Relaxed crystal structures

Ca3Co4Si4 (I-43m), relaxed in r2SCAN:
{"group": "I-43m", "cell": {"a": 7.085}, "sites": [["Ca", "6b", 0, 0.5, 0.5], ["Co", "8c", 0.1291, 0.1291, 0.1291], ["Si", "8c", 0.3123, 0.3123, 0.3123]]}

Ba3Rh4Pb4 (I-43m), relaxed in r2SCAN:
{"group": "I-43m", "cell": {"a": 8.399}, "sites": [["Ba", "6b", 0, 0.5, 0.5], ["Rh", "8c", 0.119, 0.119, 0.119], ["Pb", "8c", 0.3053, 0.3053, 0.3053]]}

Sr3Co4Ge4 (I-43m), relaxed in r2SCAN:
{"group": "I-43m", "cell": {"a": 7.495}, "sites": [["Sr", "6b", 0, 0.5, 0.5], ["Co", "8c", 0.1299, 0.1299, 0.1299], ["Ge", "8c", 0.3128, 0.3128, 0.3128]]}

Ba3Rh4Ge4 (I-43m), relaxed in PBEsol:
{"group": "I-43m", "cell": {"a": 7.796}, "sites": [["Ba", "6b", 0, 0.5, 0.5], ["Rh", "8c", 0.1296, 0.1296, 0.1296], ["Ge", "8c", 0.313, 0.313, 0.313]]}

Ba3Ir4Pb4 (I-43m), relaxed in PBEsol:
{"group": "I-43m", "cell": {"a": 8.327}, "sites": [["Ba", "6b", 0, 0.5, 0.5], ["Ir", "8c", 0.1162, 0.1162, 0.1162], ["Pb", "8c", 0.3007, 0.3007, 0.3007]]}

Mg3Co4Si4 (I-43m), relaxed in PBEsol:
{"group": "I-43m", "cell": {"a": 6.835}, "sites": [["Mg", "6b", 0, 0.5, 0.5], ["Co", "8c", 0.1309, 0.1309, 0.1309], ["Si", "8c", 0.3109, 0.3109, 0.3109]]}

Sr3Ir4Ge4 (I-43m), relaxed in r2SCAN:
{"group": "I-43m", "cell": {"a": 7.71}, "sites": [["Sr", "6b", 0, 0.5, 0.5], ["Ir", "8c", 0.1329, 0.1329, 0.1329], ["Ge", "8c", 0.3128, 0.3128, 0.3128]]}

Ba3Ir4Si4 (I-43m), relaxed in PBEsol:
{"group": "I-43m", "cell": {"a": 7.662}, "sites": [["Ba", "6b", 0, 0.5, 0.5], ["Ir", "8c", 0.1337, 0.1337, 0.1337], ["Si", "8c", 0.3153, 0.3153, 0.3153]]}

Ra3Ir4Ge4 (I-43m), relaxed in r2SCAN:
{"group": "I-43m", "cell": {"a": 7.97}, "sites": [["Ra", "6b", 0, 0.5, 0.5], ["Ir", "8c", 0.1289, 0.1289, 0.1289], ["Ge", "8c", 0.3133, 0.3133, 0.3133]]}
